Relaxed structures from a DFT study of these cases:
- an O vacancy with added SH near the interface of amorphous Al2O3 on amorphous InGaZnO4
- an O vacancy near the interface of amorphous Al2O3 on amorphous InGaZnO4

They can include metastable forms and reference structures, such as a clean host or a free molecule. Learned potentials proposed many of the starting structures, and made any amorphous part.

A periodic cell (Al52Ga20HIn20O157SZn20, charge +1), relaxed in HSE06:
271
Lattice="11 0 0 0 11 0 0 0 25.6374" pbc="T T T"
O 7.562 9.445 0.221
O 0.247 9.895 0.222
Ga 8.294 3.712 0.294
In 2.561 3.917 0.501
O 5.662 7.181 0.642
Zn 6.943 0.218 0.691
Zn 3.555 0.537 0.69
Ga 5.673 5.292 1.033
O 8.955 5.295 1.048
In 9.391 9.052 1.032
In 10.924 6.109 1.12
In 3.537 7.465 1.101
O 1.365 7.696 1.135
O 5.835 3.215 1.172
O 3.825 5.35 1.317
O 9.072 2.65 1.617
Zn 10.979 2.871 1.637
O 0.377 0.937 1.729
O 3.053 2.177 1.681
O 3.282 9.893 1.713
Zn 1.419 9.631 1.813
O 0.888 4.479 2.168
O 5.826 0.28 2.358
O 8.742 10.566 2.43
O 9.632 7.496 2.494
Ga 5.769 2.099 2.558
O 6.351 5.563 2.822
Zn 8.407 5.771 2.885
Ga 10.305 0.278 3.045
O 4.221 7.693 3.074
Ga 2.815 1.994 3.47
Zn 8.83 2.843 3.511
O 0.335 9.697 3.458
In 4.163 9.859 3.582
O 7.11 2.1 3.844
O 1.074 6.693 3.763
O 4.571 2.642 3.885
Zn 4.92 4.659 3.873
Ga 10.72 7.919 3.921
Ga 1.286 4.843 3.966
In 7.316 10.894 4.096
O 9.307 4.549 4.21
In 5.987 7.33 4.201
O 1.526 2.962 4.282
O 2.877 0.42 4.446
Zn 2.916 7.041 4.366
O 5.955 9.382 4.441
O 10.038 1.41 4.463
O 3.152 5.075 4.549
O 7.836 6.883 4.969
Zn 1.444 10.059 5.033
O 2.898 8.831 5.136
Ga 5.781 2.424 5.449
O 8.688 10.01 5.423
O 6.132 4.266 5.452
Zn 0.142 2.836 5.65
O 10.592 8.087 5.712
O 6.588 0.865 5.939
O 0.818 4.845 5.92
In 8.265 5.005 5.9
O 4.832 6.846 5.923
In 9.716 0.441 6.436
In 2.748 4.006 6.385
In 8.604 8.194 6.511
Zn 2.898 0.881 6.601
O 4.237 2.356 6.581
Zn 0.265 6.525 6.697
O 0.707 10.666 6.703
In 3.819 8.299 6.946
O 1.592 2.373 7.094
O 9.831 2.465 7.061
Zn 5.523 5.322 7.051
O 9.362 6.299 7.318
O 4.102 10.424 7.313
O 1.708 7.685 7.614
O 7.515 4.258 7.659
O 6.998 8.765 7.726
In 6.365 10.776 7.656
Ga 0.803 9.298 7.928
O 3.937 4.483 8.002
O 8.43 0.347 8.131
In 8.111 2.466 8.479
Ga 4.455 2.672 8.519
O 6.099 1.811 8.666
In 0.283 2.868 8.714
O 10.119 9.052 8.657
O 5.892 6.055 8.767
Zn 8.52 5.431 8.907
O 4.146 8.305 9.036
Ga 3.881 10.262 9.202
O 1.98 9.765 9.341
O 3.417 1.239 9.39
In 6.268 7.953 9.531
O 9.475 3.733 9.579
Zn 2.26 7.605 9.612
O 10.941 1.062 9.666
O 5.71 10.286 9.749
O 1.715 3.762 9.914
Ga 4.678 5.35 9.984
In 9.341 10.849 9.958
O 8.331 7.006 10.117
Ga 9.969 7.865 10.105
Zn 1.629 0.425 10.215
O 4.574 3.51 10.304
O 0.481 6.898 10.334
Zn 6.138 1.117 10.553
O 8.093 1.443 10.602
O 3.166 6.289 10.784
Ga 2.978 2.787 10.945
O 5.7 6.456 11.224
O 9.756 9.321 11.305
In 1.201 5.243 11.391
In 9.219 2.866 11.609
O 2.149 1.359 11.779
Zn 7.607 6.316 11.912
O 3.268 9.272 11.893
Ga 4.278 7.551 11.951
O 0.007 3.669 12.131
O 5.257 1.158 12.247
O 5.78 8.662 12.275
O 8.447 4.66 12.421
O 2.748 3.959 12.508
Zn 4.922 10.343 12.564
O 10.094 1.231 12.89
Ga 0.911 1.312 13.122
Ga 9.752 8.903 13.103
H 2.266 3.425 13.182
O 8.258 7.77 13.219
S 5.707 4.224 13.29
Ga 2.155 9.202 13.33
O 0.534 8.247 13.415
O 3.485 7.099 13.542
O 0.777 5.574 13.581
Ga 5.931 2.064 13.677
Zn 3.758 5.182 13.674
O 7.764 2.347 13.941
Al 0.035 4.029 13.861
Ga 6.698 8.532 13.879
O 1.461 10.801 14.001
Al 7.983 4.185 14.057
O 6.346 10.302 14.217
O 1.163 2.727 14.286
Al 0.655 6.933 14.627
O 9.5 9.942 14.577
In 9.248 1.073 14.839
O 9.596 3.968 14.866
O 3.054 9.19 15.02
O 7.537 5.597 15.098
O 5.769 7.631 15.308
O 5.34 1.536 15.392
Al 3.66 7.521 15.402
O 4.121 5.751 15.62
O 10.206 7.231 15.563
O 1.965 6.775 15.741
Al 1.968 10.443 15.734
Al 6.211 0.023 15.788
Al 5.872 5.735 15.842
O 3.084 3.474 15.877
Al 9.855 8.978 16.024
Al 1.412 2.572 16.117
Al 8.671 6.513 16.137
O 7.869 0.337 16.311
O 2.268 1.047 16.306
O 10.573 1.932 16.333
Al 2.463 5.103 16.268
O 0.737 4.3 16.427
O 8.233 8.272 16.415
O 0.462 9.671 16.416
Al 4.605 2.806 16.451
Al 9.907 3.612 16.71
O 5.829 4.095 16.704
O 5.535 9.794 16.851
Al 6.542 8.255 16.976
O 8.977 5.156 17.249
O 8.145 2.828 17.257
O 3.933 7.733 17.343
O 6.702 6.405 17.393
Al 7.328 4.332 17.621
O 2.723 10.181 17.644
Al 7.952 1.197 17.848
Al 4.199 9.358 17.905
O 4.314 1.963 17.951
O 2.587 5.267 18.002
O 1.55 2.557 18.133
Al 0.964 9.59 18.134
Al 2.647 1.075 18.168
Al 2.767 6.935 18.437
O 10.327 3.494 18.563
Al 1.131 4.337 18.59
O 1.387 7.973 18.626
O 10.206 9.101 18.636
O 6.516 0.57 18.677
O 9.381 0.836 18.803
Al 10.937 1.813 18.796
O 6.747 8.511 18.751
O 0.9 0.206 18.893
O 0.104 5.769 18.904
Al 9.463 5.055 19.25
Al 7.211 6.791 19.181
O 7.461 4.742 19.341
Al 10.694 7.446 19.33
O 8.941 6.841 19.383
Al 5.133 1.52 19.495
O 4.561 9.365 19.672
Al 9.498 10.315 19.702
Al 6.395 9.98 19.831
O 3.379 0.87 19.885
O 3.485 6.783 20.031
O 1.854 4.274 20.358
O 5.963 6.398 20.385
O 0.471 1.899 20.543
O 5.988 2.812 20.475
O 8.005 10.2 20.538
Al 0.985 0.179 20.788
Al 6.159 4.627 20.801
Al 4.87 7.775 20.806
O 5.59 0.363 20.909
O 2.082 9.758 20.884
O 9.78 4.702 20.97
O 0.121 7.464 21.047
Al 3.769 10.473 20.984
Al 2.952 5.476 21.081
O 10.447 10.371 21.136
Al 1.325 3.033 21.498
O 6.222 8.801 21.484
O 4.376 4.567 21.655
Al 6.602 1.674 21.83
Al 0.077 5.769 21.841
Al 1.68 8.165 21.803
O 3.63 8.287 22.052
O 1.849 6.287 22.194
Al 7.61 9.634 22.164
O 8.262 2.344 22.252
O 7.189 4.85 22.313
Al 8.873 4.196 22.408
O 2.695 2.448 22.516
O 1.012 0.431 22.595
O 0.462 3.994 22.659
O 3.883 10.956 22.782
Al 4.145 3.361 22.93
Al 10.614 10.222 22.916
O 7.017 0.119 23.041
O 9.063 9.066 23.017
O 5.608 2.388 23.145
O 9.786 5.92 23.108
Al 2.478 0.854 23.341
O 0.771 8.834 23.298
O 5.034 6.463 23.606
Al 6.573 5.754 23.709
Al 4.146 7.927 23.671
Al 9.274 7.443 23.765
Al 5.367 10.845 23.752
Al 8.683 1.698 23.862
O 9.985 0.524 24.198
O 9.317 3.52 24.203
O 7.578 7.148 24.203
Al 0.097 3.919 24.338
O 5.364 9.14 24.26
O 4.048 3.457 24.698
O 2.838 8.062 24.815
O 2.148 0.525 24.997
Al 5.711 2.637 25.028
Al 1.038 8.377 25.022
O 6.67 4.594 25.09
O 5.204 0.806 25.25
O 7.502 1.955 25.185
O 1.005 5.122 25.218
O 10.262 7.642 25.229
Al 6.541 8.202 25.194
O 0.587 2.564 25.349
Al 0.431 0.733 25.497

A periodic cell (Al52Ga20HIn20O157SZn20, charge +4, net moment 1 μB), relaxed in HSE06:
271
Lattice="11 0 0 0 11 0 0 0 25.6374" pbc="T T T"
Ga 8.299 3.739 0.289
O 7.55 9.468 0.253
O 0.234 9.913 0.251
In 2.592 3.956 0.498
O 5.646 7.202 0.615
Zn 6.911 0.24 0.671
Zn 3.534 0.551 0.674
Ga 5.692 5.326 1.039
In 9.384 9.07 1.038
O 8.972 5.317 1.055
In 10.935 6.135 1.118
In 3.555 7.499 1.102
O 5.855 3.259 1.168
O 1.382 7.714 1.15
O 3.843 5.378 1.367
O 9.099 2.674 1.607
Zn 0.004 2.912 1.619
O 0.413 0.975 1.742
O 3.085 2.203 1.68
O 3.281 9.915 1.729
Zn 1.416 9.642 1.824
O 0.904 4.516 2.202
O 5.815 0.311 2.393
Ga 5.761 2.144 2.544
O 9.619 7.535 2.525
O 8.759 10.587 2.476
O 6.379 5.635 2.843
Zn 8.422 5.807 2.875
Ga 10.323 0.332 3.034
O 4.27 7.745 3.108
Ga 2.844 2.044 3.463
Zn 8.834 2.913 3.48
O 0.338 9.739 3.484
In 4.226 9.922 3.558
O 7.119 2.169 3.809
O 1.037 6.752 3.818
O 4.587 2.737 3.885
Zn 4.934 4.753 3.873
Ga 1.325 4.908 3.975
Ga 10.681 7.985 3.959
In 7.332 10.941 4.075
O 9.312 4.592 4.244
Zn 2.863 7.161 4.3
In 6.01 7.384 4.279
O 1.637 3.046 4.353
O 2.924 0.479 4.468
O 10.075 1.464 4.468
O 5.96 9.45 4.539
O 3.192 5.224 4.608
O 7.867 6.965 5.045
Zn 1.485 10.128 5
O 2.941 8.893 5.173
Ga 5.822 2.525 5.399
O 6.158 4.349 5.496
O 8.614 10.063 5.53
Zn 0.139 2.919 5.613
O 10.606 8.172 5.772
O 6.641 0.984 5.898
O 0.838 4.876 5.94
In 8.248 5.059 5.912
O 5.054 6.92 6.143
In 9.739 0.509 6.404
In 2.788 4.062 6.363
Zn 2.919 0.921 6.546
O 4.258 2.419 6.579
In 8.614 8.243 6.59
Zn 0.259 6.545 6.659
O 0.739 10.728 6.693
In 3.855 8.341 6.952
O 1.629 2.43 7.102
O 9.816 2.548 7.05
Zn 5.677 5.417 7.255
O 9.372 6.33 7.351
O 4.21 10.471 7.373
In 6.416 10.812 7.51
O 1.731 7.677 7.592
O 7.451 4.381 7.756
Ga 0.794 9.282 7.82
O 7.049 8.874 7.923
O 4.008 4.547 8.046
O 8.449 0.417 8.115
In 8.108 2.527 8.472
Ga 4.454 2.591 8.47
O 6.105 1.732 8.626
In 0.288 2.896 8.656
O 10.142 9.072 8.654
Zn 8.595 5.475 8.956
O 4.126 8.332 9.07
O 5.903 6.119 9.244
Ga 3.858 10.291 9.236
O 1.954 9.752 9.294
O 3.349 1.225 9.369
O 9.516 3.776 9.591
Zn 2.252 7.622 9.553
O 10.866 1.177 9.749
In 6.224 8.116 9.672
Ga 4.477 5.173 9.848
O 1.704 3.746 9.939
In 9.317 10.867 9.925
Ga 10.06 7.914 10.117
Zn 1.496 0.349 10.171
O 8.438 7.019 10.191
O 5.542 10.272 10.168
O 4.538 3.368 10.252
O 0.56 6.912 10.38
Zn 6.161 1.211 10.527
O 8.095 1.488 10.598
O 3.249 6.267 10.809
Ga 2.942 2.624 10.879
O 9.823 9.372 11.311
In 1.167 5.18 11.381
In 9.325 2.853 11.58
O 2.07 1.243 11.741
O 5.663 5.134 11.885
Zn 7.982 6.317 11.943
Ga 4.074 7.541 11.931
O 3.328 9.285 11.934
O 5.872 7.962 11.954
O 5.21 1.256 12.184
O 10.899 3.886 12.332
Zn 4.981 10.341 12.253
O 8.213 4.514 12.391
O 2.809 3.808 12.456
O 10.069 1.242 12.905
Ga 0.896 1.203 13.136
H 2.339 3.248 13.127
Ga 9.821 8.946 13.112
S 5.377 4.419 13.192
O 8.313 7.793 13.199
O 0.564 8.192 13.413
Ga 2.209 9.159 13.405
Ga 5.922 2.081 13.592
O 3.391 7.196 13.57
O 1.133 5.534 13.69
Ga 6.628 8.347 13.729
Zn 3.226 5.275 13.762
O 6.167 10.123 13.941
O 7.674 2.394 13.982
O 1.437 10.722 14.037
Al 0.228 4.042 14.114
Al 8.098 4.132 14.078
O 1.264 2.611 14.236
O 9.531 9.936 14.596
Al 0.699 6.932 14.681
In 9.241 1.056 14.849
O 9.63 3.937 14.854
O 7.452 5.536 14.976
O 3.096 9.2 15.077
O 5.752 7.586 15.234
O 5.274 1.504 15.251
O 10.175 7.157 15.508
Al 3.657 7.538 15.485
O 4.08 5.742 15.592
Al 6.106 10.92 15.561
O 1.967 6.812 15.846
Al 1.977 10.408 15.787
O 3.107 3.467 15.854
Al 5.829 5.739 15.857
Al 9.871 8.923 16.029
Al 1.452 2.529 16.092
O 0.735 4.281 16.094
Al 8.605 6.473 16.095
O 7.735 0.303 16.157
O 2.301 1.02 16.317
O 10.59 1.909 16.296
Al 2.439 5.082 16.303
Al 4.592 2.737 16.434
O 8.228 8.245 16.355
O 0.477 9.601 16.423
O 5.835 4.047 16.599
Al 9.883 3.566 16.697
O 5.505 9.756 16.733
Al 6.553 8.264 16.94
O 8.133 2.738 17.195
O 8.926 5.093 17.161
O 6.712 6.403 17.316
O 3.97 7.695 17.369
Al 7.321 4.234 17.591
O 2.727 10.139 17.649
Al 7.883 1.093 17.762
O 4.322 1.932 17.941
Al 4.226 9.345 17.903
O 2.529 5.225 18.022
O 1.537 2.588 18.072
Al 2.638 1.056 18.184
Al 0.971 9.553 18.157
O 10.318 3.477 18.51
Al 2.769 6.904 18.462
O 6.481 0.502 18.648
O 1.384 7.929 18.636
O 10.207 9.07 18.625
O 9.354 0.767 18.69
Al 10.904 1.78 18.74
O 6.736 8.503 18.701
O 0.904 0.213 18.843
Al 1.146 4.296 18.757
O 0.085 5.721 18.894
Al 7.198 6.776 19.142
O 7.456 4.705 19.286
Al 9.433 5.029 19.253
O 8.929 6.81 19.316
Al 10.687 7.411 19.324
Al 5.13 1.484 19.505
O 4.561 9.342 19.662
Al 9.48 10.29 19.679
Al 6.384 9.952 19.841
O 3.368 0.849 19.883
O 3.484 6.745 20.051
O 5.96 6.37 20.338
O 1.863 4.25 20.427
O 0.467 1.918 20.479
O 5.992 2.791 20.461
O 7.998 10.186 20.525
Al 0.978 0.192 20.757
Al 6.146 4.607 20.803
Al 4.874 7.745 20.82
O 2.046 9.751 20.847
O 5.588 0.342 20.906
O 9.769 4.694 20.965
O 0.101 7.446 21.041
Al 3.749 10.427 20.993
Al 2.956 5.472 21.144
O 10.437 10.395 21.105
Al 1.296 2.988 21.545
O 6.236 8.771 21.459
O 4.386 4.551 21.664
Al 6.611 1.66 21.83
Al 1.654 8.174 21.8
Al 0.064 5.767 21.862
O 3.623 8.336 22.028
O 1.836 6.304 22.215
Al 7.607 9.628 22.161
O 8.262 2.351 22.259
O 7.182 4.857 22.301
Al 8.864 4.199 22.417
O 2.688 2.451 22.542
O 1 0.479 22.553
O 0.435 3.991 22.667
O 3.869 10.956 22.776
Al 4.149 3.346 22.936
Al 10.602 10.248 22.895
O 7.016 0.118 23.031
O 9.069 9.079 23.008
O 5.603 2.362 23.145
O 9.771 5.925 23.113
Al 2.466 0.847 23.335
O 0.771 8.873 23.292
O 5.035 6.511 23.527
Al 6.567 5.784 23.691
Al 4.142 7.971 23.657
Al 5.36 10.883 23.744
Al 9.274 7.458 23.768
Al 8.688 1.71 23.871
O 9.994 0.537 24.195
O 9.315 3.53 24.216
O 7.574 7.178 24.199
O 5.367 9.174 24.251
Al 0.095 3.927 24.353
O 4.069 3.488 24.7
O 2.839 8.088 24.813
O 2.13 0.507 24.986
Al 5.722 2.663 25.027
Al 1.04 8.408 25.021
O 6.676 4.63 25.082
O 7.5 1.969 25.191
O 1.014 5.127 25.233
O 10.271 7.66 25.232
Al 6.54 8.235 25.186
O 5.197 0.827 25.261
O 0.599 2.572 25.352
Al 0.425 0.746 25.502

A periodic cell (Al52Ga20In20O158Zn20), relaxed in r2SCAN:
270
Lattice="11 0 0 0 11 0 0 0 25.6374" pbc="T T T"
O 7.584 9.491 0.206
O 0.288 9.922 0.23
Ga 8.294 3.773 0.305
In 2.576 3.956 0.489
O 5.692 7.189 0.617
Zn 6.968 0.267 0.679
Zn 3.56 0.535 0.679
Ga 5.697 5.308 1.066
O 8.964 5.348 1.08
In 3.575 7.52 1.086
O 1.391 7.722 1.12
In 9.419 9.091 1.051
O 5.852 3.238 1.153
In 10.95 6.15 1.168
O 3.842 5.392 1.305
O 3.098 2.206 1.626
O 9.092 2.671 1.574
Zn 10.992 2.901 1.633
O 3.348 9.809 1.589
O 0.424 0.98 1.732
Zn 1.47 9.635 1.843
O 0.946 4.478 2.163
O 5.827 0.295 2.33
O 8.805 10.62 2.433
O 9.652 7.551 2.534
Ga 5.789 2.129 2.554
O 6.403 5.56 2.842
Zn 8.454 5.826 2.955
Ga 10.381 0.309 3.075
O 4.304 7.702 3.092
Ga 2.84 2.026 3.421
Zn 8.856 2.887 3.479
O 0.403 9.733 3.496
In 4.287 9.884 3.487
O 1.063 6.737 3.696
O 7.16 2.118 3.788
O 4.588 2.704 3.876
Zn 4.988 4.72 3.951
Ga 1.335 4.893 3.957
Ga 10.731 7.985 3.986
In 7.39 10.931 4.094
O 2.92 0.367 4.156
O 9.4 4.55 4.227
Zn 2.877 7.142 4.29
In 6.054 7.329 4.297
O 1.646 3.023 4.354
O 10.104 1.478 4.465
O 6.043 9.395 4.459
O 3.212 5.21 4.569
O 7.956 6.877 4.994
Zn 1.613 10.185 5.026
O 2.987 8.848 5.161
Ga 5.717 2.446 5.466
O 6.175 4.249 5.519
O 8.74 10.059 5.487
Zn 0.096 2.975 5.62
O 10.678 8.142 5.794
O 6.565 0.905 5.876
O 0.839 4.915 5.877
In 8.339 4.964 5.957
O 5.104 6.842 6.154
In 2.771 4.036 6.343
In 9.788 0.546 6.459
O 4.139 2.348 6.596
In 8.664 8.226 6.596
Zn 0.291 6.528 6.747
O 0.871 10.755 6.745
O 9.705 2.656 7.011
In 3.887 8.276 6.972
Zn 2.694 0.903 7.077
O 1.486 2.529 7.151
Zn 5.728 5.379 7.294
O 9.413 6.288 7.396
O 4.217 10.369 7.386
O 1.761 7.646 7.634
In 6.375 10.793 7.56
O 7.426 4.42 7.793
O 7.039 8.82 7.87
Ga 0.821 9.268 7.875
O 4.006 4.535 8.035
O 8.415 0.423 8.103
In 8.057 2.538 8.499
Ga 4.378 2.601 8.528
O 6.039 1.762 8.642
O 10.128 9.043 8.632
In 0.215 3.041 8.747
Zn 8.553 5.499 9.026
O 3.25 1.134 9.09
O 4.183 8.285 9.122
Ga 3.866 10.208 9.272
O 5.927 6.028 9.363
O 1.946 9.73 9.375
O 10.862 1.167 9.627
Zn 2.227 7.594 9.6
O 9.427 3.799 9.658
In 6.317 8.066 9.689
Ga 4.381 5.194 9.813
In 9.297 10.873 9.946
O 1.675 3.897 9.98
Zn 1.562 0.498 10.083
O 8.376 7.052 10.237
Ga 10.025 7.92 10.152
O 4.452 3.391 10.319
O 5.495 10.336 10.263
O 0.525 6.92 10.425
Zn 6.09 1.264 10.566
O 8.021 1.489 10.587
O 3.275 6.333 10.796
Ga 2.846 2.963 11.188
O 9.843 9.384 11.332
In 1.034 5.23 11.561
O 2.144 1.348 11.691
In 9.207 2.806 11.661
Ga 4.095 7.604 11.887
O 3.366 9.348 11.925
Zn 7.785 6.343 12.019
O 5.932 7.808 11.974
O 5.103 1.426 12.224
O 10.973 3.551 12.3
Zn 4.911 10.5 12.298
O 8.296 4.581 12.409
O 2.64 4.161 12.547
O 10.064 1.051 12.825
O 5.639 5.196 12.946
Ga 0.9 1.273 13.035
Ga 9.809 9.038 13.145
O 8.326 7.85 13.246
Ga 2.213 9.138 13.372
Zn 3.76 5.239 13.514
O 3.322 7.228 13.503
O 0.539 8.27 13.473
Ga 5.891 2.191 13.624
O 0.481 5.604 13.639
Ga 6.62 8.361 13.711
O 7.713 2.287 13.803
O 5.952 4.106 13.924
O 6.128 10.14 13.916
O 1.525 10.775 13.942
Al 0.112 3.949 14.079
Al 7.938 4.122 14.056
O 1.02 2.473 14.381
Al 0.593 6.954 14.683
O 9.528 9.975 14.679
In 9.294 1.112 14.816
O 9.506 3.71 14.878
O 7.592 5.606 15.032
O 3.1 9.197 15.078
O 5.742 7.576 15.213
O 5.29 1.516 15.275
O 4.119 5.696 15.449
Al 3.65 7.499 15.376
Al 6.127 10.937 15.535
Al 5.882 5.656 15.693
O 1.97 6.751 15.721
O 10.215 7.245 15.715
Al 1.976 10.447 15.676
O 3.083 3.419 15.851
O 7.741 0.353 16.145
Al 1.437 2.509 16.116
O 0.69 4.261 16.113
Al 9.859 8.994 16.142
Al 2.445 5.05 16.163
Al 8.636 6.529 16.162
O 2.315 1.005 16.328
Al 4.592 2.752 16.421
O 8.19 8.295 16.39
O 0.519 9.666 16.393
O 10.577 1.855 16.534
O 5.816 4.058 16.648
Al 9.859 3.559 16.707
O 5.514 9.764 16.709
Al 6.504 8.224 16.894
O 8.956 5.112 17.212
O 8.101 2.78 17.254
O 6.707 6.37 17.304
O 3.963 7.679 17.306
Al 7.297 4.3 17.595
Al 7.87 1.116 17.747
O 2.763 10.159 17.7
O 4.333 1.941 17.938
O 2.528 5.222 17.915
Al 4.236 9.325 17.859
O 1.57 2.584 18.079
Al 1.025 9.58 18.1
Al 2.659 1.055 18.17
Al 2.758 6.888 18.38
O 10.336 3.501 18.526
O 10.192 9.087 18.519
O 6.476 0.491 18.639
Al 10.884 1.767 18.615
O 1.385 7.942 18.579
O 9.312 0.772 18.713
Al 1.151 4.298 18.678
O 6.685 8.485 18.678
O 0.887 0.205 18.828
O 0.111 5.745 18.887
Al 7.187 6.774 19.117
Al 9.45 5.043 19.209
O 7.452 4.735 19.306
O 8.929 6.84 19.29
Al 10.694 7.432 19.265
Al 5.138 1.495 19.487
O 4.551 9.342 19.645
Al 9.479 10.282 19.642
Al 6.378 9.948 19.803
O 3.361 0.881 19.893
O 3.467 6.743 19.985
O 5.947 6.379 20.329
O 0.44 1.916 20.438
O 6.009 2.79 20.449
O 1.865 4.248 20.371
O 7.998 10.133 20.496
Al 0.966 0.205 20.719
Al 6.156 4.615 20.78
Al 4.854 7.753 20.77
O 2.052 9.761 20.832
O 5.587 0.34 20.886
O 9.758 4.723 20.938
O 0.099 7.48 20.995
Al 3.751 10.451 20.963
Al 2.949 5.469 21.084
O 10.439 10.372 21.074
Al 1.281 2.991 21.488
O 6.213 8.762 21.455
O 4.381 4.554 21.619
Al 6.613 1.652 21.824
Al 0.052 5.789 21.815
Al 1.656 8.183 21.774
O 3.614 8.293 22.006
Al 7.596 9.608 22.14
O 8.275 2.342 22.248
O 1.823 6.296 22.164
O 7.188 4.858 22.288
Al 8.873 4.202 22.394
O 1.001 0.479 22.526
O 2.686 2.46 22.497
O 0.423 3.985 22.635
O 3.869 10.945 22.758
Al 4.145 3.361 22.91
Al 10.605 10.249 22.873
O 6.994 0.098 23.001
O 9.068 9.081 22.988
O 5.611 2.39 23.117
O 9.779 5.948 23.086
Al 2.469 0.861 23.309
O 0.77 8.87 23.268
O 5.024 6.456 23.523
Al 4.147 7.926 23.633
Al 6.573 5.772 23.691
Al 5.354 10.843 23.743
Al 9.277 7.468 23.767
Al 8.718 1.737 23.876
O 10.005 0.539 24.18
O 9.314 3.553 24.199
O 7.573 7.178 24.177
O 5.367 9.135 24.239
Al 0.099 3.947 24.335
O 4.063 3.487 24.671
O 2.832 8.052 24.76
O 2.155 0.539 24.966
Al 5.716 2.652 25.014
Al 1.05 8.402 25.01
O 6.691 4.619 25.072
O 5.199 0.821 25.224
O 7.503 1.96 25.167
O 0.996 5.165 25.205
O 10.272 7.672 25.221
Al 6.564 8.239 25.196
O 0.592 2.584 25.331
Al 0.453 0.752 25.506
